Relaxed structures from a DFT study of a Ge vacancy near the interface of SiO2 on Si0.75Ge0.25(001) strained to Si

They can include metastable forms and reference structures, such as a clean host or a free molecule. Learned potentials proposed many of the starting structures, and made any amorphous part.

A periodic cell (Ge19H6O69Si113, charge -3, net moment 1 μB), relaxed in r2SCAN:
207
Lattice="10.8886 0 0 0 10.8886 0 0.5327 0.1803 30.2467" pbc="T T T"
O 2.829 8.218 0.126
O 8.338 2.729 0.226
Si 1.686 7.13 0.633
Si 1.324 1.287 0.733
Si 4.41 4.113 0.685
Si 3.942 9.329 0.662
Si 7.27 1.593 0.791
Si 7.483 7.398 0.793
Si 9.165 9.107 0.77
Si 9.45 3.772 0.88
Si 2.819 5.423 1.855
Si 5.588 8.217 1.942
Si 2.846 0.043 1.995
Si 8.341 5.527 1.977
Si 0.104 8.216 1.986
Si 5.699 2.78 2.079
Si 8.302 10.853 2.092
Si 0.048 2.579 2.184
Si 4.223 1.42 3.338
Si 1.509 4.058 3.305
Si 4.203 6.798 3.257
Si 7.019 4.166 3.409
Si 9.704 6.821 3.383
Si 1.483 9.559 3.36
Si 6.864 9.556 3.404
Si 9.6 1.282 3.535
Si 2.877 8.174 4.647
Si 2.878 2.771 4.697
Ge 0.133 5.397 4.744
Ge 5.527 5.456 4.732
Si 8.301 8.197 4.683
Si 8.308 2.768 4.775
Ge 0.117 10.822 4.842
Ge 5.508 10.905 4.783
Ge 1.519 1.41 6.14
Si 4.181 4.088 6.147
Ge 1.532 6.832 6.115
Ge 6.946 6.858 6.128
Si 4.154 9.495 6.138
Ge 6.927 1.419 6.169
Si 9.654 4.061 6.179
Si 9.596 9.476 6.182
Si 11.002 2.729 7.544
Si 5.53 2.764 7.528
Si 2.86 5.446 7.526
Si 8.288 5.433 7.497
Si 10.985 8.147 7.505
Si 5.538 8.192 7.519
Si 2.836 10.869 7.504
Si 8.281 10.884 7.529
Si 4.171 1.38 8.84
Si 9.621 1.375 8.896
Si 1.499 4.075 8.877
Si 6.932 4.093 8.869
Si 4.188 6.835 8.892
Si 9.624 6.798 8.856
Si 1.464 9.512 8.851
Si 6.911 9.533 8.883
Si 2.868 2.733 10.238
Ge 10.973 5.412 10.239
Si 2.828 8.208 10.245
Si 8.289 8.166 10.216
Ge 5.499 10.903 10.24
Si 8.272 2.754 10.256
Ge 5.549 5.434 10.274
Ge 10.975 10.848 10.264
Ge 1.515 1.366 11.644
Ge 1.482 6.806 11.641
Ge 6.868 1.415 11.665
Si 4.196 4.044 11.675
Si 9.61 4.085 11.669
Ge 6.936 6.853 11.682
Si 9.607 9.466 11.651
Si 4.136 9.571 11.665
Si 8.198 10.817 12.945
Si 11.003 2.723 12.977
Si 2.878 5.434 13.004
Si 10.945 8.109 13.041
Si 5.504 8.247 12.998
Si 5.511 2.753 13.145
Si 8.29 5.447 13.07
Si 2.832 10.909 13.122
Si 9.589 1.294 14.182
Si 1.505 4.067 14.323
Si 4.246 6.816 14.339
Si 1.451 9.444 14.368
Si 6.89 9.527 14.406
Si 6.877 4.178 14.456
Si 9.547 6.87 14.484
Si 4.14 1.408 14.574
Si 10.815 10.737 15.546
Si 8.345 2.706 15.575
Ge 11.032 5.436 15.707
Si 2.894 8.149 15.745
Ge 5.907 5.932 15.824
Si 8.029 8.083 15.848
Si 2.974 3.035 15.88
Ge 5.592 10.913 15.919
O 0.946 0.856 16.364
Si 9.993 3.683 16.917
Si 4.199 4.72 16.93
Si 1.741 6.577 17.044
Si 9.26 9.744 16.976
Si 7.299 1.281 17.08
Si 4.472 9.2 17.185
Si 0.727 2.065 17.411
O 2.236 2.677 17.364
O 2.964 5.627 17.588
O 8.333 10.989 17.586
O 4.865 3.94 18.217
H 9.475 4.103 18.243
O 0.886 7.112 18.342
O 10.017 9.135 18.323
H 3.675 9.883 18.259
O 6.915 2.258 18.364
O 11.168 1.363 18.808
Si 5.91 8.135 18.852
Si 6.242 3.611 18.964
O 7.217 4.921 18.974
O 9.2 6.724 19.015
Si 10.464 7.751 19.024
Si 7.642 6.442 19.429
O 6.255 9.597 19.622
O 4.826 7.411 19.906
Si 10.888 1.233 20.371
O 5.831 3.272 20.495
O 10.935 8.1 20.548
O 4.826 0.816 20.777
O 9.299 1.16 20.766
Si 5.72 10.362 20.947
O 0.65 10.725 20.908
O 0.652 2.531 21.058
O 7.692 6.415 21.086
O 3.277 2.875 21.194
Si 4.795 2.353 21.315
Si 4.545 7.697 21.466
Si 10.886 9.375 21.526
O 1.632 4.894 21.681
Si 1.843 3.272 21.837
O 3.02 7.256 21.784
O 4.826 9.274 21.776
O 7.02 10.887 21.754
Si 8.599 0.219 21.895
O 9.32 9.662 21.855
O 5.508 6.817 22.43
Si 6.995 6.192 22.52
Si 2.337 6.031 22.587
O 5.298 2.493 22.86
O 6.958 4.616 22.928
O 0.769 9.066 22.907
O 8.848 0.895 23.339
O 1.693 2.762 23.363
O 3.503 5.229 23.373
O 1.326 6.637 23.693
O 7.755 7 23.702
Si 6.208 3.461 23.788
H 2.095 3.243 24.093
Si 0.697 8.055 24.156
O 7.236 2.527 24.613
O 10.073 7.785 24.593
Si 8.131 1.188 24.747
O 5.297 4.211 24.9
Si 3.948 5.084 24.909
Si 8.636 7.243 25.029
O 7.223 10.79 25.18
O 1.482 8.694 25.398
O 2.73 4.245 25.576
O 4.149 6.536 25.572
O 9.323 1.464 25.799
O 8.775 5.823 25.807
O 8.005 8.38 26.004
O 5.479 8.823 25.972
H 2.918 10.626 26.142
Si 6.913 9.565 26.208
O 0.765 2.714 26.413
Si 2.19 9.454 26.64
Si 4.583 7.651 26.669
Si 10.172 2.25 26.921
Si 2.035 3.595 26.886
O 9.376 3.622 27.271
Si 8.995 5.201 27.29
O 3.258 8.375 27.255
O 3.132 2.646 27.585
O 5.293 4.19 27.668
O 1.082 9.947 27.709
O 6.929 10.213 27.689
O 5.428 6.858 27.803
O 1.631 4.809 27.851
O 5.382 1.476 27.967
O 10.199 6.053 27.98
O 10.387 1.193 28.125
O 7.612 5.367 28.09
Si 4.583 2.848 28.273
Si 6.033 5.463 28.382
Si 6.152 0.272 28.759
Si 11.078 10.763 28.802
Si 0.597 5.558 28.851
O 9.975 9.761 29.426
O 1.407 6.769 29.532
H 7.712 7.332 29.607
O 5.09 10.239 29.553
O 7.221 0.99 29.714
O 4.441 3.136 29.851
O 10.937 4.471 29.891
O 1.099 0.343 30.037
H 2.364 2.464 30.03
O 5.775 5.372 29.973

A periodic cell (Ge19H6O69Si113, charge -2), relaxed in r2SCAN:
207
Lattice="10.8886 0 0 0 10.8886 0 0.5327 0.1803 30.2467" pbc="T T T"
O 8.326 2.703 0.248
O 2.816 8.186 0.151
Si 4.4 4.104 0.626
Si 1.659 7.09 0.604
Si 3.936 9.309 0.638
Si 1.28 1.288 0.702
Si 9.155 9.11 0.743
Si 7.247 1.562 0.772
Si 9.439 3.774 0.844
Si 7.459 7.383 0.765
Si 2.814 5.402 1.85
Si 2.816 0.034 1.968
Si 8.321 5.523 1.974
Si 0.099 8.198 1.973
Si 5.582 8.199 1.953
Si 5.676 2.767 2.058
Si 8.292 10.847 2.101
Si 0.04 2.597 2.185
Si 4.207 1.398 3.333
Si 1.497 4.063 3.328
Si 4.204 6.767 3.27
Si 6.994 4.151 3.408
Si 9.698 6.805 3.388
Si 6.852 9.55 3.42
Si 1.468 9.551 3.357
Si 9.608 1.274 3.535
Si 2.872 2.756 4.726
Si 2.871 8.167 4.668
Si 8.295 8.188 4.728
Si 8.307 2.756 4.796
Ge 0.139 5.409 4.776
Ge 5.533 5.448 4.768
Ge 5.506 10.909 4.804
Ge 0.122 10.82 4.86
Ge 1.517 1.396 6.177
Ge 6.927 1.412 6.197
Si 4.184 4.076 6.178
Si 9.658 4.06 6.202
Ge 1.534 6.833 6.152
Ge 6.944 6.846 6.173
Si 4.155 9.493 6.162
Si 9.606 9.478 6.215
Si 11.011 2.729 7.59
Si 5.543 2.758 7.575
Si 2.865 5.444 7.571
Si 8.303 5.434 7.551
Si 5.543 8.195 7.568
Si 11 8.154 7.559
Si 2.844 10.868 7.555
Si 8.288 10.889 7.576
Si 4.185 1.375 8.897
Si 1.508 4.073 8.937
Si 6.941 4.092 8.927
Si 4.2 6.823 8.948
Si 9.649 6.796 8.919
Si 1.476 9.514 8.919
Si 6.916 9.544 8.939
Si 9.631 1.374 8.954
Si 2.889 2.733 10.304
Si 8.285 2.758 10.327
Ge 5.571 5.434 10.342
Ge 11.002 5.417 10.321
Si 2.844 8.197 10.314
Si 8.3 8.171 10.269
Ge 5.519 10.92 10.32
Ge 10.992 10.86 10.331
Ge 1.541 1.366 11.715
Si 9.628 4.086 11.746
Ge 1.511 6.802 11.737
Ge 6.96 6.852 11.745
Si 9.613 9.474 11.705
Si 4.163 9.558 11.728
Ge 6.882 1.439 11.759
Si 4.219 4.048 11.752
Si 8.208 10.822 13.019
Si 11.032 2.73 13.052
Si 2.934 5.442 13.111
Si 10.955 8.122 13.102
Si 5.54 8.239 13.072
Si 8.32 5.47 13.156
Si 2.838 10.873 13.183
Si 5.535 2.788 13.267
Si 9.611 1.297 14.245
Si 1.533 4.075 14.411
Si 1.501 9.376 14.444
Si 4.223 6.916 14.462
Si 6.911 9.514 14.49
Si 4.161 1.359 14.632
Si 6.951 4.223 14.606
Si 9.578 6.88 14.574
Si 10.866 10.711 15.567
Si 8.417 2.72 15.682
Ge 11.106 5.492 15.799
Si 2.995 2.959 15.935
Si 3.036 8.314 15.905
Ge 5.756 5.897 16.006
Si 8.056 8.094 15.961
Ge 5.618 10.9 15.982
O 0.999 0.869 16.322
Si 10.091 3.7 16.969
Si 9.328 9.727 17.033
Si 7.343 1.243 17.111
Si 4.159 4.608 17.052
Si 1.854 6.662 17.085
Si 0.77 2.031 17.42
O 2.296 2.597 17.433
O 2.951 5.566 17.644
O 8.402 10.975 17.608
Si 4.972 9.447 17.777
Si 6.089 7.32 18.096
O 4.92 3.909 18.325
H 9.61 4.044 18.325
O 6.892 2.128 18.418
O 1.028 7.192 18.407
O 10.034 9.087 18.386
H 3.626 9.455 18.417
O 11.168 1.275 18.762
O 9.395 6.578 19
O 5.793 10.28 19.041
Si 6.289 3.481 19.053
O 7.418 4.654 19.065
Si 10.557 7.721 19.077
Si 7.833 6.223 19.355
O 5.085 7.053 19.539
Si 10.871 1.246 20.329
O 5.852 3.145 20.573
O 10.944 8.109 20.62
Si 5.557 10.468 20.611
O 9.279 1.203 20.677
O 0.64 2.576 20.948
O 0.625 10.762 20.917
O 4.59 0.822 21.006
O 7.832 6.352 21.007
Si 4.689 7.525 21.023
O 3.254 3.017 21.231
O 4.897 9.122 21.237
O 6.969 10.824 21.325
Si 4.716 2.376 21.419
O 3.15 7.125 21.408
Si 10.838 9.43 21.54
O 1.556 4.955 21.631
Si 8.481 0.24 21.714
Si 1.771 3.341 21.789
O 9.263 9.714 21.805
O 5.579 6.786 22.178
Si 2.414 6.091 22.397
Si 7.049 6.175 22.404
O 6.987 4.618 22.894
O 5.226 2.56 22.958
O 0.671 9.208 22.967
O 8.545 0.951 23.168
O 1.554 2.827 23.309
O 3.521 5.277 23.273
O 1.503 6.819 23.517
O 7.749 7.013 23.616
Si 6.197 3.536 23.807
H 2.001 3.285 24.027
Si 0.716 8.086 24.112
O 10.131 7.618 24.534
Si 8.056 1.233 24.663
O 7.192 2.6 24.68
Si 3.916 5.155 24.82
O 5.311 4.361 24.891
Si 8.637 7.226 24.94
O 7.186 10.839 25.181
O 1.435 8.677 25.424
O 2.72 4.279 25.508
O 4.058 6.602 25.515
O 9.358 1.474 25.61
O 8.686 5.821 25.768
O 8.054 8.422 25.89
O 5.504 8.813 25.942
H 2.862 10.645 26.12
Si 6.933 9.567 26.155
O 0.771 2.711 26.361
Si 4.572 7.662 26.62
Si 2.174 9.454 26.628
Si 10.159 2.231 26.788
Si 2.046 3.596 26.808
O 9.35 3.592 27.178
Si 8.97 5.174 27.22
O 3.28 8.416 27.252
O 3.144 2.643 27.513
O 5.333 4.138 27.639
O 5.417 6.818 27.731
O 1.088 9.926 27.742
O 6.948 10.172 27.669
O 1.646 4.779 27.826
O 10.197 6.008 27.908
O 10.327 1.149 27.995
O 5.367 1.429 27.961
O 7.625 5.346 28.096
Si 4.583 2.818 28.224
Si 6.035 5.439 28.326
Si 6.159 0.227 28.724
Si 11.025 10.769 28.747
Si 0.586 5.524 28.789
O 9.931 9.764 29.407
O 1.377 6.734 29.511
O 5.107 10.19 29.539
H 7.705 7.33 29.576
O 7.215 0.948 29.704
O 4.425 3.12 29.811
O 10.912 4.453 29.849
O 5.747 5.373 29.926
O 0.981 0.403 30.015
H 2.365 2.453 30.014

A periodic cell (Ge19H6O69Si113, charge -2), relaxed in r2SCAN:
207
Lattice="10.8886 0 0 0 10.8886 0 0.5327 0.1803 30.2467" pbc="T T T"
O 8.33 2.71 0.249
O 2.834 8.2 0.152
Si 4.402 4.075 0.614
Si 1.687 7.101 0.616
Si 3.962 9.317 0.63
Si 1.298 1.264 0.685
Si 9.168 9.085 0.739
Si 7.262 1.555 0.768
Si 7.459 7.381 0.763
Si 9.441 3.773 0.864
Si 2.824 5.394 1.837
Si 2.836 0.04 1.962
Si 5.67 2.744 2.047
Si 8.309 5.522 1.973
Si 0.103 8.19 1.977
Si 5.586 8.199 1.951
Si 8.301 10.834 2.087
Si 0.048 2.578 2.169
Si 4.202 1.401 3.335
Si 1.49 4.062 3.308
Si 4.194 6.772 3.256
Si 1.463 9.562 3.339
Si 6.972 4.15 3.389
Si 9.685 6.806 3.384
Si 6.848 9.553 3.411
Si 9.601 1.271 3.52
Si 2.85 8.17 4.648
Si 2.855 2.763 4.714
Ge 5.511 5.447 4.746
Si 8.277 8.186 4.72
Si 8.286 2.755 4.769
Ge 0.121 5.401 4.757
Ge 0.108 10.819 4.846
Ge 5.492 10.908 4.794
Ge 1.503 6.844 6.127
Si 4.122 9.503 6.14
Ge 1.488 1.408 6.156
Ge 6.9 1.424 6.178
Si 4.157 4.092 6.161
Si 9.628 4.06 6.176
Ge 6.91 6.843 6.154
Si 9.579 9.487 6.196
Si 8.267 5.425 7.522
Si 2.83 5.463 7.544
Si 5.5 8.201 7.534
Si 10.962 8.159 7.534
Si 2.804 10.878 7.532
Si 8.255 10.898 7.55
Si 10.97 2.731 7.565
Si 5.512 2.772 7.552
Si 4.139 1.396 8.865
Si 9.585 1.383 8.933
Si 1.46 4.095 8.891
Si 6.907 4.093 8.914
Si 9.595 6.803 8.878
Si 4.147 6.855 8.926
Si 1.418 9.536 8.893
Si 6.868 9.55 8.894
Si 8.239 8.177 10.223
Si 8.24 2.747 10.323
Si 2.826 2.757 10.256
Ge 10.94 5.423 10.272
Ge 5.531 5.471 10.293
Si 2.771 8.225 10.292
Ge 5.47 10.927 10.267
Ge 10.924 10.864 10.32
Ge 1.459 1.412 11.673
Ge 6.829 1.395 11.737
Si 4.162 4.094 11.667
Si 9.585 4.1 11.716
Ge 1.404 6.838 11.691
Ge 6.913 6.875 11.722
Si 9.524 9.465 11.681
Si 4.084 9.614 11.684
Si 2.832 5.463 13.009
Si 5.463 8.29 13.005
Si 8.137 10.782 13.046
Si 10.964 2.747 13.053
Si 5.473 2.814 13.142
Si 8.286 5.485 13.121
Si 10.795 8.082 13.093
Si 2.769 10.955 13.139
Si 9.512 1.319 14.241
Si 4.18 6.885 14.323
Si 1.324 9.472 14.31
Si 1.453 4.157 14.371
Si 4.072 1.524 14.546
Si 6.897 4.168 14.477
Si 6.729 9.543 14.533
Si 9.41 6.895 14.654
Si 10.702 10.701 15.577
Si 8.374 2.76 15.684
Si 2.746 8.199 15.66
Ge 10.951 5.428 15.804
Ge 5.898 5.977 15.757
Ge 5.456 0.168 15.904
Si 2.964 3.153 15.898
Si 7.554 8.045 16.227
O 0.805 0.808 16.42
Si 4.253 4.82 17.045
Si 7.243 1.296 17.107
Si 1.713 6.624 17.058
Si 4.016 9.54 17.074
Si 9.107 9.652 17.078
Si 9.878 3.783 17.162
O 2.171 2.707 17.298
Si 0.634 2.118 17.381
O 8.281 0.11 17.599
O 2.994 5.732 17.61
H 3.119 10.297 18.001
O 4.991 4.135 18.334
Si 5.809 8.593 18.262
O 6.788 2.178 18.421
O 0.981 7.261 18.381
O 9.893 9.066 18.417
O 0.353 1.376 18.81
Si 6.281 3.556 19.108
Si 10.53 7.757 19.128
O 9.407 6.588 19.191
O 6.122 9.938 19.237
O 7.419 4.701 19.281
O 5.342 7.455 19.426
Si 8.785 5.29 19.964
H 9.779 4.263 20.23
Si 10.914 1.316 20.356
O 5.775 3.162 20.593
O 11.023 8.197 20.625
O 9.316 1.253 20.702
Si 5.727 10.393 20.732
O 4.678 0.735 20.856
O 0.64 2.633 21.036
Si 4.943 7.542 20.997
O 0.668 10.834 20.968
O 3.249 2.834 21.341
O 3.414 7.061 21.325
Si 4.739 2.254 21.421
O 8.38 5.889 21.443
O 5.104 9.089 21.483
O 7.029 10.956 21.499
O 1.743 4.967 21.581
Si 10.89 9.493 21.573
Si 8.573 0.312 21.79
Si 1.809 3.353 21.85
O 9.309 9.76 21.83
O 5.89 6.596 21.901
Si 2.602 6.104 22.339
Si 7.22 5.958 22.538
O 5.291 2.332 22.956
O 0.692 9.239 23.013
O 6.935 4.464 23.104
O 8.711 1.016 23.241
O 3.667 5.299 23.275
O 1.517 2.961 23.39
O 1.66 6.883 23.398
O 7.674 6.914 23.781
Si 6.14 3.32 23.913
H 1.88 3.488 24.108
Si 0.761 8.035 24.074
O 10.178 7.476 24.418
Si 8.146 1.162 24.732
O 7.145 2.427 24.813
Si 3.936 5.095 24.842
O 5.152 4.057 24.968
Si 8.716 7.132 24.988
O 7.361 10.688 25.159
O 2.611 4.409 25.509
O 4.242 6.516 25.529
O 1.414 8.552 25.454
O 9.411 1.446 25.704
O 8.799 5.722 25.799
O 8.204 8.328 25.984
O 5.634 8.738 25.96
H 2.857 10.552 26.035
Si 7.066 9.477 26.19
O 0.812 2.712 26.411
Si 4.677 7.61 26.633
Si 2.204 9.368 26.604
Si 2.083 3.616 26.822
Si 10.221 2.204 26.869
O 3.352 8.359 27.199
O 9.402 3.546 27.291
Si 9.052 5.133 27.277
O 3.26 2.676 27.395
O 5.475 4.12 27.657
O 1.16 9.865 27.749
O 7.02 10.15 27.674
O 5.485 6.801 27.793
O 5.416 1.408 27.946
O 1.731 4.727 27.931
O 10.29 5.988 27.908
O 10.426 1.111 28.053
Si 4.66 2.817 28.187
O 7.719 5.371 28.152
Si 6.126 5.427 28.373
Si 6.206 0.207 28.712
Si 0.648 5.517 28.83
Si 11.096 10.697 28.767
O 9.973 9.706 29.396
O 1.42 6.754 29.515
O 5.146 10.176 29.524
H 7.692 7.355 29.573
O 7.252 0.94 29.692
O 4.418 3.125 29.764
H 2.337 2.406 29.942
O 10.932 4.481 29.898
O 5.808 5.34 29.963
O 1.042 0.297 30.055

A periodic cell (Ge19H6O69Si113, charge -2), relaxed in r2SCAN:
207
Lattice="10.8886 0 0 0 10.8886 0 0.5327 0.1803 30.2467" pbc="T T T"
O 2.812 8.223 0.14
O 8.317 2.737 0.236
Si 1.663 7.131 0.621
Si 3.927 9.341 0.65
Si 1.294 1.285 0.718
Si 4.393 4.123 0.673
Si 7.248 1.596 0.781
Si 7.458 7.4 0.774
Si 9.146 9.114 0.759
Si 9.434 3.786 0.866
Si 2.801 5.43 1.855
Si 5.572 8.221 1.938
Si 2.825 0.054 1.989
Si 8.317 5.537 1.973
Si 0.089 8.221 1.981
Si 5.677 2.786 2.074
Si 8.284 10.863 2.089
Si 10.921 2.594 2.178
Si 4.206 1.423 3.336
Si 1.487 4.072 3.307
Si 4.192 6.799 3.256
Si 6.993 4.175 3.406
Si 9.688 6.825 3.376
Si 1.461 9.571 3.355
Si 6.843 9.566 3.398
Si 9.591 1.288 3.528
Si 2.86 8.185 4.646
Si 2.86 2.78 4.698
Ge 0.117 5.41 4.746
Ge 5.513 5.466 4.738
Si 8.284 8.207 4.683
Si 8.293 2.775 4.773
Ge 0.103 10.834 4.844
Ge 5.492 10.914 4.783
Ge 1.504 1.419 6.142
Si 4.166 4.097 6.146
Ge 1.516 6.843 6.113
Ge 6.932 6.869 6.13
Si 4.139 9.505 6.137
Ge 6.911 1.427 6.165
Si 9.639 4.07 6.176
Si 9.581 9.487 6.18
Si 10.988 2.74 7.546
Si 5.517 2.773 7.527
Si 8.277 5.443 7.499
Si 2.845 5.457 7.525
Si 5.523 8.204 7.521
Si 10.97 8.158 7.506
Si 2.823 10.88 7.507
Si 8.265 10.894 7.53
Si 4.16 1.39 8.842
Si 9.607 1.382 8.894
Si 1.485 4.087 8.877
Si 6.918 4.103 8.866
Si 4.174 6.846 8.889
Si 9.616 6.804 8.858
Si 1.446 9.524 8.85
Si 6.892 9.548 8.886
Si 2.854 2.744 10.236
Si 8.258 2.76 10.249
Ge 10.963 5.42 10.242
Si 2.812 8.219 10.238
Si 8.276 8.177 10.21
Ge 5.485 10.917 10.244
Ge 5.535 5.443 10.269
Ge 10.959 10.858 10.264
Ge 1.501 1.376 11.64
Ge 1.475 6.817 11.64
Si 9.593 9.475 11.647
Ge 6.858 1.428 11.668
Si 4.185 4.054 11.671
Si 9.6 4.086 11.659
Ge 6.922 6.862 11.673
Si 4.113 9.584 11.657
Si 8.188 10.826 12.942
Si 10.99 2.73 12.975
Si 2.871 5.444 13.002
Si 8.28 5.449 13.049
Si 10.936 8.12 13.035
Si 5.484 8.258 12.977
Si 5.498 2.768 13.143
Si 2.813 10.921 13.12
Si 9.575 1.303 14.184
Si 1.492 4.08 14.317
Si 4.232 6.842 14.332
Si 6.882 4.185 14.447
Si 1.435 9.454 14.369
Si 6.858 9.54 14.386
Si 9.543 6.859 14.46
Si 4.128 1.419 14.567
Si 10.78 10.728 15.544
Si 8.335 2.71 15.581
Ge 11.019 5.439 15.707
Si 2.877 8.163 15.748
Ge 5.909 5.95 15.803
Si 7.987 8.052 15.793
Si 2.965 3.051 15.866
Ge 5.57 10.92 15.915
O 0.901 0.826 16.394
Si 9.984 3.685 16.92
Si 4.189 4.743 16.942
Si 1.72 6.589 17.043
Si 9.209 9.722 16.976
Si 7.274 1.286 17.078
Si 4.449 9.215 17.192
O 2.225 2.672 17.338
Si 0.715 2.063 17.417
O 2.95 5.644 17.587
O 8.294 10.976 17.575
O 4.848 3.948 18.214
H 9.461 4.113 18.241
O 0.861 7.119 18.337
O 9.978 9.126 18.313
H 3.649 9.906 18.258
O 6.892 2.263 18.359
O 11.161 1.389 18.825
Si 5.873 8.145 18.878
Si 6.221 3.613 18.97
O 7.191 4.928 18.969
O 9.172 6.724 19.007
Si 10.438 7.75 19.026
Si 7.619 6.444 19.436
O 6.223 9.607 19.631
O 4.791 7.417 19.917
Si 10.867 1.241 20.385
O 5.807 3.273 20.495
O 10.906 8.105 20.544
O 4.798 0.823 20.784
O 9.275 1.162 20.763
O 0.626 10.726 20.908
Si 5.692 10.372 20.961
O 0.625 2.534 21.084
O 7.667 6.42 21.087
O 3.251 2.886 21.193
Si 4.767 2.36 21.321
Si 4.515 7.704 21.482
Si 10.861 9.378 21.528
O 1.603 4.898 21.697
O 2.99 7.262 21.796
O 4.8 9.28 21.786
O 6.997 10.895 21.76
Si 8.577 0.224 21.897
Si 1.821 3.276 21.852
O 9.295 9.665 21.855
O 5.485 6.822 22.434
Si 6.971 6.196 22.524
Si 2.313 6.035 22.599
O 5.274 2.502 22.864
O 6.937 4.621 22.928
O 0.745 9.062 22.906
O 8.833 0.901 23.339
O 1.686 2.76 23.375
O 3.487 5.233 23.374
O 1.31 6.64 23.713
O 7.732 7.006 23.702
Si 6.189 3.466 23.79
H 2.09 3.24 24.105
Si 0.675 8.059 24.162
O 7.217 2.531 24.613
O 10.051 7.789 24.598
Si 8.111 1.192 24.745
O 5.283 4.219 24.905
Si 3.932 5.089 24.909
Si 8.613 7.247 25.028
O 7.202 10.793 25.174
O 1.454 8.71 25.401
O 2.715 4.247 25.576
O 4.129 6.54 25.575
O 9.299 1.465 25.805
O 8.748 5.825 25.805
O 7.98 8.381 26.006
O 5.454 8.833 25.97
Si 6.892 9.569 26.2
H 2.896 10.639 26.15
O 0.742 2.719 26.415
Si 2.169 9.463 26.64
Si 4.56 7.66 26.666
Si 10.15 2.255 26.92
Si 2.014 3.599 26.88
O 9.355 3.627 27.278
Si 8.971 5.205 27.285
O 3.235 8.382 27.257
O 3.107 2.651 27.589
O 5.268 4.2 27.67
O 1.066 9.952 27.721
O 6.91 10.219 27.683
O 1.612 4.818 27.845
O 5.407 6.87 27.806
O 5.363 1.488 27.967
O 10.172 6.061 27.979
O 10.367 1.201 28.131
O 7.591 5.374 28.094
Si 4.559 2.857 28.268
Si 6.012 5.474 28.375
Si 6.134 0.279 28.746
Si 0.577 5.566 28.836
Si 11.049 10.765 28.798
O 9.94 9.759 29.418
O 1.383 6.778 29.525
O 5.072 10.248 29.547
H 7.701 7.349 29.585
O 7.203 0.991 29.709
O 4.416 3.143 29.852
O 10.924 4.482 29.886
H 2.335 2.444 29.999
O 5.755 5.385 29.971
O 1.048 0.33 30.059
